Relaxed point defects in CuBe2O2F (R-3m)

Each is one defect in a periodic cell, named by the atoms that it adds and removes. Nearby atoms may have rearranged, and its site needn't be the most stable one. Unless it was free, the lattice is the bulk crystal's, which may come from another functional.

One interstitial Be atom (Be27Cu13F13O26, charge +1, atomic moments summing to 0.8 μB), loosely relaxed in r2SCAN:
79
Lattice="1.3599 5.4959 7.8691 4.0797 -3.9257 7.8691 5.4396 1.5703 -7.8691" pbc="T T T"
Cu 5.461 1.569 -7.801
O 5.442 1.573 -5.939
F 4.081 0.784 -3.906
F 6.823 0.767 -3.938
F 5.423 3.206 -3.923
Be 4.08 0.784 -2.357
Be 6.799 0.793 -2.384
Be 5.433 3.137 -2.361
O 5.447 0 -1.883
O 4.077 2.358 -1.879
O 6.796 2.361 -1.924
O 5.436 4.708 -1.793
Cu 2.723 -0.008 -0.013
Cu 5.451 0.001 -0.014
Cu 8.218 0.062 -0.015
Cu 4.075 2.355 -0.011
Cu 6.827 2.371 -0.045
Cu 5.422 4.703 0.07
O 1.351 2.345 1.848
O 6.8 -2.358 1.93
O 2.723 -0.002 1.857
O 5.446 -0.001 1.859
O 8.158 -0.008 1.88
O 4.082 2.356 1.858
O 6.8 2.371 1.851
O 5.445 4.71 1.932
O 8.162 4.716 1.883
Be 8.109 1.544 2.012
Be 4.086 -0.778 2.336
Be 2.729 1.564 2.337
Be 5.436 1.567 2.338
Be 1.371 -0.77 2.387
Be 6.788 -0.786 2.39
Be 9.517 -0.793 2.396
Be 4.092 3.91 2.39
Be 6.799 3.933 2.396
Be 5.443 6.281 2.419
Be 9.514 2.346 3.713
F 4.07 -0.866 3.871
F 6.803 -0.759 3.935
F 2.659 1.622 3.872
F 5.52 1.598 3.873
F 4.056 3.914 3.935
F 6.869 3.906 3.946
F 8.236 1.618 4.075
Be 4.088 -0.782 5.42
Be 2.722 1.56 5.422
Be 5.434 1.572 5.423
Be 5.446 -3.148 5.51
Be 6.795 -0.793 5.49
Be 4.089 3.921 5.49
Be 6.803 3.931 5.508
Be 8.125 1.553 5.693
Be 1.39 3.902 5.691
Be 9.524 3.961 5.688
O 4.081 0.783 5.771
O 5.436 -1.58 5.944
O 5.45 3.139 5.945
O 2.727 -1.552 5.982
O 6.778 0.776 5.993
O 2.736 3.123 5.991
O 4.08 5.488 5.99
O 8.163 3.143 6.076
Cu 4.078 0.769 7.695
Cu 5.418 -1.546 7.819
Cu 5.437 3.099 7.82
Cu 6.735 0.789 7.858
Cu 2.737 3.077 7.861
Cu 8.158 3.173 7.938
O 6.81 0.782 9.75
O 5.458 3.133 9.719
Be 5.498 -0.039 9.92
Be 4.09 2.421 9.928
O 4.086 0.785 10.014
Be 6.812 2.353 10.267
F 6.75 2.304 11.816
F 5.356 0.037 11.936
F 4.087 2.257 11.932
O 5.442 1.564 13.944

F in place of one O atom (Be26Cu13F14O25, charge +1), loosely relaxed in r2SCAN:
78
Lattice="1.3599 5.4959 7.8691 4.0797 -3.9257 7.8691 5.4396 1.5703 -7.8691" pbc="T T T"
F 5.443 1.562 -5.926
F 4.098 0.795 -3.925
F 6.782 0.793 -3.926
F 5.441 3.117 -3.926
Be 4.08 0.785 -2.345
Be 6.798 0.785 -2.346
Be 5.439 3.138 -2.345
O 5.439 -0.001 -1.874
O 4.079 2.355 -1.873
O 6.799 2.354 -1.874
Cu 2.714 -0.01 -0.006
Cu 5.442 -0.005 0.003
Cu 8.172 -0.003 -0.005
Cu 4.078 2.35 0.003
Cu 6.802 2.355 0.003
Cu 5.436 4.72 -0.005
O 6.811 -2.36 1.875
O 2.714 -0.007 1.885
O 5.45 -0.005 1.88
O 8.169 -0.004 1.885
O 1.354 2.349 1.876
O 4.075 2.348 1.879
O 6.798 2.361 1.88
O 5.44 4.718 1.885
O 8.159 4.718 1.877
Be 1.505 -0.872 2.448
Be 4.106 -0.79 2.371
Be 6.798 -0.784 2.383
Be 2.726 1.568 2.381
Be 5.44 1.567 2.374
Be 8.151 1.593 2.371
Be 4.066 3.904 2.371
Be 6.799 3.919 2.382
Be 9.522 -0.607 2.452
Be 5.29 6.194 2.451
F 4.073 -0.79 3.925
F 6.81 -0.793 3.932
F 2.709 1.564 3.931
F 5.44 1.569 3.926
F 8.168 1.565 3.925
F 4.079 3.932 3.925
F 6.801 3.936 3.931
Be 5.441 -3.139 5.478
Be 4.08 -0.785 5.49
Be 6.799 -0.784 5.496
Be 2.721 1.569 5.494
Be 5.439 1.57 5.486
Be 8.159 1.569 5.489
Be 1.361 3.923 5.477
Be 4.08 3.925 5.49
Be 6.798 3.924 5.495
Be 9.517 3.926 5.477
O 2.718 -1.572 5.985
O 5.439 -1.573 5.98
O 4.079 0.784 5.979
O 6.8 0.784 5.98
O 9.522 0.783 5.983
O 2.718 3.141 5.977
O 5.439 3.14 5.978
O 8.161 3.14 5.976
O 4.078 5.497 5.984
Cu 5.437 -1.583 7.856
Cu 4.08 0.79 7.853
Cu 6.797 0.78 7.854
Cu 2.713 3.145 7.856
Cu 5.445 3.139 7.853
Cu 8.171 3.144 7.856
O 4.081 0.783 9.736
O 6.803 0.785 9.736
O 5.441 3.14 9.738
Be 5.45 0.018 10.232
Be 4.093 2.338 10.232
Be 6.783 2.352 10.232
F 5.435 -0.017 11.784
F 4.07 2.366 11.785
F 6.815 2.358 11.785
O 5.439 1.57 13.822
Cu 5.44 1.566 15.697

F in place of one Cu atom (Be26Cu12F14O26, charge -2), loosely relaxed in r2SCAN:
78
Lattice="1.3599 5.4959 7.8691 4.0797 -3.9257 7.8691 5.4396 1.5703 -7.8691" pbc="T T T"
O 5.507 1.593 -5.737
F 4.029 0.744 -3.93
F 6.912 0.728 -3.889
F 5.441 3.225 -3.902
Be 4.071 0.777 -2.395
Be 6.822 0.765 -2.359
Be 5.435 3.154 -2.372
O 5.442 0.001 -1.899
O 4.073 2.347 -1.899
O 6.799 2.345 -1.89
Cu 2.709 -0.003 0.005
Cu 5.446 -0.017 -0.006
Cu 8.191 -0.031 0.022
Cu 4.083 2.378 -0.002
Cu 6.78 2.36 -0.001
Cu 5.418 4.636 -0.012
O 6.786 -2.334 1.878
O 2.742 -0.003 1.886
O 5.444 0.003 1.891
O 8.171 -0.004 1.895
O 6.805 2.345 1.889
O 1.377 2.354 1.861
O 4.081 2.35 1.894
O 5.434 4.682 1.894
O 8.151 4.71 1.867
Be 5.516 6.324 2.29
Be 1.341 -0.766 2.4
Be 4.084 -0.792 2.376
Be 6.813 -0.798 2.367
Be 9.543 -0.832 2.395
Be 2.721 1.562 2.361
Be 5.441 1.567 2.367
Be 8.169 1.558 2.368
Be 4.09 3.935 2.375
Be 6.79 3.935 2.356
F 4.104 -0.792 3.942
F 6.81 -0.759 3.935
F 2.718 1.553 3.929
F 5.437 1.57 3.932
F 8.151 1.579 3.925
F 4.048 3.913 3.938
F 6.775 3.93 3.916
Be 5.41 -3.164 5.468
Be 4.081 -0.807 5.509
Be 6.801 -0.788 5.493
Be 2.705 1.574 5.493
Be 5.434 1.572 5.494
Be 8.167 1.579 5.495
Be 4.055 3.931 5.501
Be 6.8 3.925 5.473
Be 9.574 3.884 5.495
Be 1.349 3.988 5.493
O 8.132 3.146 5.933
O 2.737 -1.586 6.017
O 5.449 -1.567 5.984
O 4.074 0.781 5.971
O 6.792 0.788 5.978
O 9.508 0.775 5.961
O 2.706 3.134 5.982
O 5.422 3.141 5.955
O 4.079 5.49 5.995
Cu 8.059 3.181 7.839
Cu 5.437 -1.585 7.859
Cu 4.061 0.79 7.857
Cu 6.803 0.796 7.861
F 9.976 2.65 7.908
Cu 2.7 3.157 7.859
Cu 5.457 3.155 7.852
O 4.083 0.784 9.743
O 6.802 0.79 9.747
O 5.435 3.14 9.754
Be 5.446 -0.009 10.229
Be 4.068 2.364 10.232
Be 6.824 2.372 10.231
F 5.444 -0.071 11.762
F 4.019 2.375 11.767
F 6.878 2.411 11.764
O 5.473 1.584 13.627

F in place of one Cu atom (Be26Cu12F14O26, charge -1, atomic moments summing to 1.1 μB), loosely relaxed in r2SCAN:
78
Lattice="1.3599 5.4959 7.8691 4.0797 -3.9257 7.8691 5.4396 1.5703 -7.8691" pbc="T T T"
O 5.499 1.592 -5.808
F 6.89 0.74 -3.902
F 4.037 0.753 -3.946
F 5.443 3.205 -3.918
Be 4.067 0.78 -2.408
Be 6.821 0.768 -2.371
Be 5.443 3.147 -2.39
O 5.438 0.006 -1.893
O 4.08 2.35 -1.89
O 6.805 2.347 -1.882
Cu 2.697 -0.004 0.001
Cu 5.432 -0.005 -0.009
Cu 8.191 -0.009 0.009
Cu 6.817 2.347 -0.003
Cu 4.081 2.351 -0.006
Cu 5.44 4.569 -0.005
O 6.777 -2.322 1.877
O 2.741 -0.002 1.876
O 5.445 0.009 1.878
O 8.172 0.002 1.881
O 6.812 2.345 1.878
O 1.377 2.359 1.857
O 4.084 2.351 1.877
O 5.438 4.666 1.893
O 8.158 4.711 1.864
Be 5.516 6.321 2.282
Be 1.334 -0.758 2.386
Be 4.083 -0.785 2.375
Be 6.815 -0.782 2.376
Be 9.542 -0.836 2.378
Be 2.717 1.561 2.361
Be 5.446 1.572 2.369
Be 8.177 1.56 2.374
Be 4.087 3.93 2.384
Be 6.802 3.931 2.364
F 4.103 -0.787 3.936
F 6.811 -0.753 3.937
F 2.723 1.558 3.926
F 5.443 1.575 3.93
F 8.158 1.584 3.932
F 4.055 3.909 3.942
F 6.784 3.928 3.919
Be 5.406 -3.163 5.481
Be 4.085 -0.797 5.502
Be 6.801 -0.786 5.493
Be 2.714 1.578 5.488
Be 5.439 1.574 5.491
Be 8.17 1.578 5.497
Be 4.061 3.933 5.501
Be 6.8 3.933 5.468
Be 9.581 3.892 5.499
Be 1.354 3.99 5.499
O 2.736 -1.577 6.011
O 5.449 -1.562 5.99
O 4.08 0.788 5.979
O 6.799 0.791 5.99
O 9.51 0.76 5.971
O 2.715 3.138 5.991
O 5.433 3.143 5.977
O 8.13 3.155 5.955
O 4.083 5.492 5.995
Cu 5.437 -1.592 7.859
Cu 4.074 0.786 7.861
Cu 6.791 0.782 7.867
F 9.816 2.53 7.902
Cu 5.441 3.146 7.861
Cu 2.711 3.164 7.863
Cu 8.047 3.26 7.852
O 4.088 0.787 9.743
O 6.807 0.792 9.744
O 5.442 3.142 9.747
Be 5.448 -0.008 10.239
Be 4.072 2.364 10.24
Be 6.82 2.37 10.246
F 5.446 -0.06 11.775
F 4.033 2.378 11.776
F 6.867 2.405 11.775
O 5.47 1.584 13.678

F in place of one Be atom (Be25Cu13F14O26, charge -1), loosely relaxed in r2SCAN:
78
Lattice="1.3599 5.4959 7.8691 4.0797 -3.9257 7.8691 5.4396 1.5703 -7.8691" pbc="T T T"
Cu 5.436 1.572 -7.855
O 5.431 1.573 -5.977
F 4.077 0.785 -3.936
F 6.794 0.805 -3.932
F 5.407 3.15 -3.94
Be 4.062 0.798 -2.383
Be 6.788 0.796 -2.38
Be 5.422 3.151 -2.389
O 5.427 0.014 -1.915
O 4.068 2.362 -1.914
O 6.782 2.366 -1.919
Cu 5.394 -0.083 -0.058
Cu 6.86 2.455 -0.061
Cu 2.721 0.007 0.011
Cu 8.155 0.003 0.004
Cu 4.058 2.375 -0.033
Cu 5.429 4.712 0.003
O 5.378 -0.4 1.74
O 7.126 2.599 1.737
O 3.877 2.481 1.753
O 2.71 0.017 1.895
O 8.156 -0.015 1.877
F 6.022 1.222 1.879
O 5.449 4.713 1.886
Be 3.996 -0.816 2.419
Be 6.813 -0.84 2.377
Be 9.51 -0.781 2.37
Be 1.361 -0.741 2.38
Be 2.747 1.612 2.355
Be 8.207 1.567 2.381
Be 4.077 3.891 2.363
Be 6.802 4.005 2.403
Be 5.442 6.26 2.376
F 6.764 -0.773 3.926
F 2.699 1.593 3.929
F 8.132 1.569 3.932
F 6.794 3.937 3.943
F 4.075 3.959 3.94
F 4.043 -0.779 3.958
F 5.361 1.622 4.074
Be 5.427 -3.127 5.514
Be 4.065 -0.768 5.516
Be 6.777 -0.764 5.491
Be 2.725 1.584 5.475
Be 5.417 1.583 5.509
Be 8.132 1.571 5.496
Be 1.355 3.931 5.509
Be 4.076 3.931 5.491
Be 6.778 3.921 5.497
Be 9.499 3.927 5.515
O 2.698 -1.568 5.995
O 5.424 -1.559 6.001
O 4.042 0.778 6.037
O 6.8 0.783 6.024
O 9.508 0.792 5.983
O 8.142 3.141 5.996
O 2.714 3.152 5.998
O 5.428 3.175 6.037
O 4.067 5.513 5.994
Cu 5.441 -1.569 7.891
Cu 4.098 0.766 7.905
Cu 6.811 0.797 7.904
Cu 5.412 3.127 7.907
Cu 8.16 3.13 7.885
Cu 2.73 3.175 7.893
O 5.391 -1.567 9.769
O 4.131 0.776 9.787
O 6.787 0.824 9.784
O 5.4 3.101 9.796
O 8.183 3.088 9.771
O 2.748 3.205 9.782
Be 5.467 -0.005 10.261
Be 4.066 2.338 10.271
Be 6.789 2.35 10.268
F 5.445 0.002 11.827
F 4.048 2.346 11.831
F 6.786 2.385 11.829
O 5.425 1.578 13.871

F in place of one Be atom (Be25Cu13F14O26, charge -3), relaxed in r2SCAN:
78
Lattice="1.3599 5.4959 7.8691 4.0797 -3.9257 7.8691 5.4396 1.5703 -7.8691" pbc="T T T"
O 5.408 1.597 -5.936
F 4.063 0.803 -3.925
F 6.828 0.854 -3.923
F 5.455 3.165 -3.893
Be 6.817 0.807 -2.386
Be 4.113 0.784 -2.35
Be 5.458 3.162 -2.338
O 5.486 0.042 -2.007
O 2.702 0.041 -1.916
O 6.83 2.404 -1.887
O 4.124 2.362 -1.844
Cu 8.213 0.023 0.044
Cu 2.56 0.118 -0.004
Cu 5.834 0.427 -0.006
Cu 4.106 2.38 0.031
Cu 6.906 2.501 -0.014
Cu 5.436 4.752 0.028
O 4.338 -0.613 0.321
O 3.931 2.457 1.825
O 6.975 2.469 1.785
O 6.798 -2.344 1.936
Be 4.099 -0.742 1.886
O 8.153 0.009 1.939
O 2.635 0.084 1.933
O 5.447 4.731 1.904
F 5.545 -0.119 2.253
Be 9.518 -0.759 2.411
Be 1.372 -0.731 2.407
Be 2.758 1.615 2.396
Be 8.129 1.612 2.385
Be 4.091 3.888 2.384
Be 6.806 3.906 2.371
Be 5.431 6.28 2.395
Be 6.861 -0.809 2.516
F 6.813 3.918 3.929
F 4.02 -0.808 3.989
F 6.935 -0.84 4.045
F 5.482 1.577 4.016
F 8.174 1.579 3.965
F 2.727 1.653 3.969
F 4.088 3.961 3.954
Be 5.445 -3.101 5.518
Be 4.09 -0.748 5.464
Be 2.766 1.603 5.504
Be 5.45 1.594 5.456
Be 8.147 1.597 5.521
Be 1.375 3.959 5.534
Be 4.112 3.955 5.511
Be 6.787 3.968 5.504
Be 9.505 3.954 5.533
Be 6.828 -0.769 5.577
O 2.731 -1.555 6.024
O 5.455 -1.536 6.022
O 4.078 0.799 6.028
O 6.835 0.788 6.042
O 9.532 0.815 6.008
O 2.735 3.181 6.016
O 5.444 3.151 5.982
O 8.151 3.161 6.016
Cu 4.088 -3.881 7.904
Cu 5.439 -1.55 7.918
Cu 4.129 0.81 7.915
Cu 6.805 0.803 7.924
Cu 5.431 2.976 7.884
Cu 2.756 3.204 7.908
Cu 8.13 3.209 7.91
O 5.391 -1.53 9.812
O 4.106 0.788 9.816
O 6.803 0.826 9.814
O 5.418 3.069 9.817
O 2.74 3.211 9.793
Be 5.451 0.026 10.277
Be 4.076 2.372 10.288
Be 6.774 2.376 10.286
F 6.785 2.394 11.841
F 5.454 0.031 11.851
F 4.033 2.351 11.854
O 5.428 1.601 13.868

F in place of one Be atom (Be25Cu13F14O26, charge -2, atomic moments summing to 1 μB), loosely relaxed in r2SCAN:
78
Lattice="1.3599 5.4959 7.8691 4.0797 -3.9257 7.8691 5.4396 1.5703 -7.8691" pbc="T T T"
Cu 5.441 1.567 -7.825
O 5.443 1.572 -5.941
F 4.099 0.778 -3.888
F 6.805 0.806 -3.893
F 5.421 3.137 -3.893
Be 4.092 0.796 -2.327
Be 6.79 0.795 -2.333
Be 5.441 3.133 -2.333
O 5.444 -0.051 -1.899
O 4.035 2.387 -1.898
O 6.831 2.378 -1.895
O 2.722 0.019 -1.838
O 8.148 -0.005 -1.843
O 5.452 4.708 -1.84
Cu 5.452 -0.358 -0.001
Cu 2.692 0.002 0.045
Cu 8.153 0.002 0.042
Cu 7.057 2.51 0.001
Cu 3.791 2.572 0.003
Cu 5.465 4.712 0.044
F 5.353 1.52 0.062
O 5.436 -0.302 1.822
O 3.825 2.526 1.826
O 7.061 2.496 1.818
O 2.725 0.03 1.916
O 8.142 -0.011 1.915
O 5.464 4.701 1.918
Be 1.389 -0.753 2.415
Be 4.103 -0.777 2.395
Be 6.764 -0.792 2.388
Be 9.483 -0.778 2.415
Be 2.739 1.614 2.393
Be 8.142 1.589 2.392
Be 4.079 3.915 2.401
Be 6.831 3.888 2.384
Be 5.461 6.246 2.418
F 4.04 -0.803 3.972
F 6.774 -0.792 3.954
F 8.199 1.544 3.972
F 2.724 1.601 3.959
F 5.442 1.578 4.002
F 6.824 3.913 3.952
F 4.089 3.981 3.977
Be 5.435 1.572 5.445
Be 5.44 -3.126 5.534
Be 4.068 -0.768 5.516
Be 6.779 -0.762 5.488
Be 2.738 1.576 5.499
Be 8.156 1.556 5.514
Be 1.372 3.923 5.534
Be 4.094 3.935 5.52
Be 6.796 3.9 5.487
Be 9.511 3.924 5.532
O 5.418 -1.563 6.018
O 4.08 0.781 6.025
O 6.805 0.793 6.029
O 5.435 3.148 6.031
O 8.169 3.119 6.018
O 2.736 3.161 6.016
Cu 5.371 -1.565 7.914
Cu 4.101 0.787 7.914
Cu 6.766 0.828 7.912
Cu 5.414 3.097 7.911
Cu 8.195 3.076 7.914
Cu 2.746 3.164 7.915
O 5.364 -1.575 9.799
O 4.146 0.773 9.804
O 6.783 0.851 9.799
O 5.402 3.096 9.796
O 8.208 3.074 9.799
O 2.762 3.214 9.801
Be 5.461 0 10.277
Be 4.07 2.337 10.275
Be 6.795 2.377 10.278
F 5.465 -0.003 11.852
F 4.069 2.341 11.851
F 6.794 2.38 11.853
O 5.44 1.573 13.895

F in place of one Be atom (Be25Cu13F14O26, charge -4, atomic moments summing to 0.7 μB), loosely relaxed in r2SCAN:
78
Lattice="1.3599 5.4959 7.8691 4.0797 -3.9257 7.8691 5.4396 1.5703 -7.8691" pbc="T T T"
O 5.408 1.608 -5.927
F 4.039 0.823 -3.934
F 6.827 0.859 -3.919
F 5.472 3.162 -3.884
Be 4.104 0.78 -2.359
Be 6.811 0.799 -2.356
Be 5.469 3.157 -2.33
O 5.454 0.022 -2.065
O 6.836 2.415 -1.91
O 4.127 2.358 -1.847
Cu 9.512 -2.293 0.045
Cu 2.517 0.139 -0.002
Cu 8.182 0.056 0.044
Cu 5.837 0.32 -0.029
Cu 4.136 2.352 0.039
Cu 6.891 2.408 0.007
Cu 5.447 4.722 0.042
O 4.273 -0.62 0.309
O 3.934 2.47 1.831
O 7.009 2.506 1.821
O 6.797 -2.335 1.946
Be 4.082 -0.737 1.881
O 2.627 0.098 1.941
O 5.451 4.745 1.917
O 8.184 0.014 1.991
F 5.514 -0.146 2.273
Be 1.37 -0.72 2.415
Be 9.529 -0.746 2.419
Be 2.761 1.624 2.395
Be 8.136 1.614 2.394
Be 4.1 3.898 2.385
Be 6.823 3.925 2.372
Be 5.429 6.296 2.391
Be 6.865 -0.787 2.504
F 6.81 3.912 3.926
F 4.018 -0.806 3.978
F 6.933 -0.833 4.047
F 5.493 1.566 4.019
F 8.189 1.582 3.981
F 2.746 1.668 3.967
F 4.095 3.967 3.957
Be 5.436 -3.101 5.518
Be 4.083 -0.757 5.455
Be 2.758 1.603 5.507
Be 5.451 1.587 5.46
Be 8.154 1.599 5.531
Be 1.374 3.958 5.538
Be 4.109 3.956 5.518
Be 6.783 3.962 5.493
Be 9.507 3.956 5.526
Be 6.835 -0.772 5.58
O 4.052 5.539 5.947
O 2.753 -1.567 5.977
O 5.459 -1.536 6.007
O 4.079 0.797 6.014
O 6.84 0.787 6.041
O 9.534 0.814 6.015
O 5.44 3.144 5.978
O 2.735 3.186 6.011
O 8.152 3.161 6.005
Cu 5.44 -1.548 7.904
Cu 4.122 0.79 7.903
Cu 6.819 0.81 7.921
Cu 5.425 2.96 7.881
Cu 2.733 3.175 7.913
Cu 8.136 3.272 7.911
O 5.406 -1.519 9.808
O 4.119 0.79 9.813
O 6.811 0.83 9.817
O 5.42 3.07 9.817
O 2.753 3.227 9.804
Be 5.459 0.031 10.276
Be 4.079 2.371 10.282
Be 6.78 2.385 10.282
F 4.033 2.337 11.844
F 6.776 2.399 11.839
F 5.46 0.033 11.852
O 5.426 1.595 13.872

O in place of one Cu atom (Be26Cu12F13O27, charge -1), loosely relaxed in r2SCAN:
78
Lattice="1.3599 5.4959 7.8691 4.0797 -3.9257 7.8691 5.4396 1.5703 -7.8691" pbc="T T T"
O 5.428 1.565 -5.864
F 4.025 0.755 -3.906
F 6.834 0.754 -3.908
F 5.433 3.187 -3.907
Be 4.069 0.777 -2.363
Be 6.794 0.785 -2.365
Be 5.425 3.139 -2.365
O 5.432 -0.005 -1.877
O 4.068 2.35 -1.874
O 6.788 2.354 -1.876
Cu 2.661 -0.016 0.02
Cu 5.426 -0.019 0.014
Cu 8.188 -0.047 0.018
Cu 6.793 2.346 0.013
Cu 4.064 2.354 0.012
Cu 5.44 4.749 0.019
O 6.793 -2.361 1.885
O 2.71 -0.003 1.898
O 5.431 -0.005 1.898
O 8.153 -0.009 1.898
O 1.351 2.35 1.885
O 6.793 2.348 1.897
O 4.072 2.351 1.896
O 5.434 4.705 1.897
O 8.149 4.708 1.886
Be 1.301 -0.762 2.371
Be 4.062 -0.788 2.375
Be 6.799 -0.797 2.371
Be 9.513 -0.847 2.372
Be 2.702 1.562 2.37
Be 5.432 1.564 2.376
Be 8.155 1.553 2.373
Be 4.079 3.928 2.373
Be 6.793 3.929 2.37
Be 5.477 6.303 2.373
F 4.078 -0.793 3.94
F 6.793 -0.79 3.94
F 2.71 1.565 3.939
F 5.431 1.566 3.94
F 8.152 1.573 3.939
F 4.061 3.919 3.939
F 6.79 3.922 3.938
Be 5.473 -3.119 5.479
Be 4.069 -0.793 5.501
Be 6.793 -0.787 5.5
Be 2.709 1.562 5.499
Be 5.428 1.568 5.5
Be 8.153 1.57 5.499
Be 1.345 3.871 5.478
Be 4.064 3.925 5.5
Be 6.785 3.924 5.499
Be 9.465 3.95 5.475
O 2.713 -1.578 5.993
O 5.432 -1.575 5.98
O 4.07 0.78 5.983
O 6.791 0.784 5.981
O 9.511 0.787 5.996
O 2.703 3.135 5.978
O 5.424 3.139 5.982
O 8.149 3.14 5.976
O 4.061 5.493 5.996
Cu 5.406 -1.624 7.873
Cu 4.062 0.78 7.87
Cu 6.797 0.773 7.869
Cu 5.422 3.144 7.871
Cu 8.201 3.142 7.869
Cu 2.668 3.163 7.871
O 4.071 0.779 9.755
O 6.792 0.781 9.754
O 5.431 3.135 9.757
Be 5.43 -0.015 10.227
Be 4.063 2.356 10.227
Be 6.802 2.354 10.229
F 5.433 0.001 11.798
F 4.072 2.349 11.796
F 6.784 2.352 11.8
O 5.425 1.567 13.748
O 5.423 1.575 15.269

O in place of one Cu atom (Be26Cu12F13O27, charge -3), loosely relaxed in r2SCAN:
78
Lattice="1.3599 5.4959 7.8691 4.0797 -3.9257 7.8691 5.4396 1.5703 -7.8691" pbc="T T T"
O 5.567 1.623 -5.781
F 6.916 0.727 -3.876
F 4.053 0.756 -3.854
F 5.451 3.204 -3.904
Be 4.068 0.781 -2.395
Be 5.427 3.141 -2.373
Be 6.813 0.757 -2.344
O 5.445 0.001 -1.865
O 6.799 2.338 -1.888
O 4.069 2.355 -1.867
Cu 8.201 -0.09 0.029
Cu 2.714 -0.007 0.03
Cu 5.459 -0.04 0.03
Cu 4.097 2.374 0.031
Cu 6.761 2.358 0.01
Cu 5.419 4.598 -0.047
Be 5.617 6.394 1.638
O 6.755 -2.296 1.871
O 2.762 0.002 1.913
O 5.452 0.019 1.926
O 8.186 -0.006 1.908
O 6.816 2.342 1.901
O 1.392 2.376 1.874
O 4.084 2.353 1.927
O 5.446 4.644 1.864
O 8.158 4.718 1.884
Be 1.35 -0.764 2.421
Be 4.097 -0.787 2.393
Be 6.826 -0.803 2.39
Be 9.556 -0.828 2.406
Be 2.728 1.57 2.374
Be 5.449 1.578 2.383
Be 8.173 1.557 2.363
Be 4.111 3.962 2.384
Be 6.785 3.95 2.363
F 2.717 1.558 3.942
F 5.437 1.579 3.949
F 8.148 1.571 3.917
F 4.041 3.925 3.949
F 6.76 3.936 3.916
F 4.11 -0.786 3.961
F 6.811 -0.745 3.956
Be 5.409 -3.166 5.484
Be 4.078 -0.807 5.526
Be 6.807 -0.792 5.509
Be 2.698 1.576 5.505
Be 5.431 1.581 5.509
Be 8.164 1.583 5.488
Be 4.048 3.938 5.51
Be 6.785 3.937 5.47
Be 9.561 3.873 5.516
Be 1.334 3.987 5.506
O 9.499 0.76 5.923
O 8.108 3.15 5.897
O 2.737 -1.59 6.018
O 5.446 -1.563 6
O 4.07 0.785 5.983
O 6.789 0.791 5.985
O 2.696 3.135 5.981
O 5.408 3.145 5.962
O 4.063 5.487 6.026
Cu 8.011 3.212 7.817
Cu 5.45 -1.586 7.873
Cu 4.052 0.792 7.868
Cu 6.819 0.816 7.872
Cu 2.65 3.187 7.869
Cu 5.457 3.161 7.879
O 9.808 2.56 7.971
O 4.089 0.79 9.749
O 6.813 0.805 9.757
O 5.432 3.145 9.787
Be 5.461 0.009 10.233
Be 4.07 2.371 10.242
Be 6.851 2.388 10.248
F 5.446 -0.055 11.765
F 4.025 2.375 11.776
F 6.875 2.418 11.784
O 5.468 1.583 13.641

O in place of one Cu atom (Be26Cu12F13O27, charge -2, atomic moments summing to 1 μB), loosely relaxed in r2SCAN:
78
Lattice="1.3599 5.4959 7.8691 4.0797 -3.9257 7.8691 5.4396 1.5703 -7.8691" pbc="T T T"
O 5.565 1.61 -5.824
F 6.907 0.727 -3.886
F 4.058 0.769 -3.875
F 5.456 3.191 -3.912
Be 4.072 0.785 -2.408
Be 6.823 0.756 -2.352
Be 5.439 3.138 -2.379
O 5.45 -0.005 -1.857
O 6.807 2.335 -1.886
O 4.079 2.355 -1.863
Cu 8.205 -0.079 0.029
Cu 2.707 0 0.026
Cu 5.445 0.025 0.023
Cu 4.097 2.383 0.024
Cu 6.786 2.367 0.005
Cu 5.438 4.634 -0.043
Be 5.569 6.401 1.715
O 6.72 -2.297 1.867
O 2.766 0.004 1.904
O 5.449 0.023 1.907
O 8.18 -0.009 1.905
O 6.817 2.35 1.893
O 1.392 2.37 1.869
O 4.09 2.363 1.912
O 5.451 4.678 1.855
O 8.167 4.714 1.873
Be 1.358 -0.763 2.412
Be 4.097 -0.784 2.391
Be 6.818 -0.789 2.395
Be 9.557 -0.833 2.395
Be 2.732 1.572 2.374
Be 5.451 1.588 2.383
Be 8.173 1.557 2.367
Be 4.116 3.965 2.383
Be 6.788 3.955 2.358
F 2.729 1.559 3.94
F 5.444 1.581 3.948
F 8.151 1.573 3.922
F 4.062 3.923 3.948
F 6.769 3.936 3.914
F 4.113 -0.794 3.954
F 6.807 -0.749 3.954
Be 5.412 -3.173 5.497
Be 4.085 -0.813 5.52
Be 6.81 -0.798 5.508
Be 2.711 1.567 5.5
Be 5.439 1.569 5.507
Be 8.171 1.571 5.485
Be 4.058 3.941 5.506
Be 6.787 3.941 5.459
Be 9.574 3.869 5.524
Be 1.348 3.978 5.496
O 9.513 0.763 5.936
O 8.107 3.142 5.924
O 2.741 -1.597 6.019
O 5.452 -1.571 6.001
O 4.08 0.778 5.986
O 6.797 0.787 5.993
O 2.713 3.129 5.99
O 5.424 3.142 5.983
O 4.077 5.486 6.025
Cu 7.949 3.211 7.824
Cu 5.447 -1.594 7.873
Cu 4.061 0.76 7.87
Cu 6.802 0.772 7.873
Cu 2.69 3.158 7.867
Cu 5.391 3.155 7.873
O 9.687 2.684 7.995
O 4.092 0.784 9.748
O 6.812 0.8 9.753
O 5.431 3.143 9.759
Be 5.46 -0.003 10.238
Be 4.07 2.358 10.248
Be 6.825 2.371 10.263
F 5.46 -0.054 11.771
F 4.037 2.364 11.785
F 6.854 2.4 11.791
O 5.474 1.568 13.685
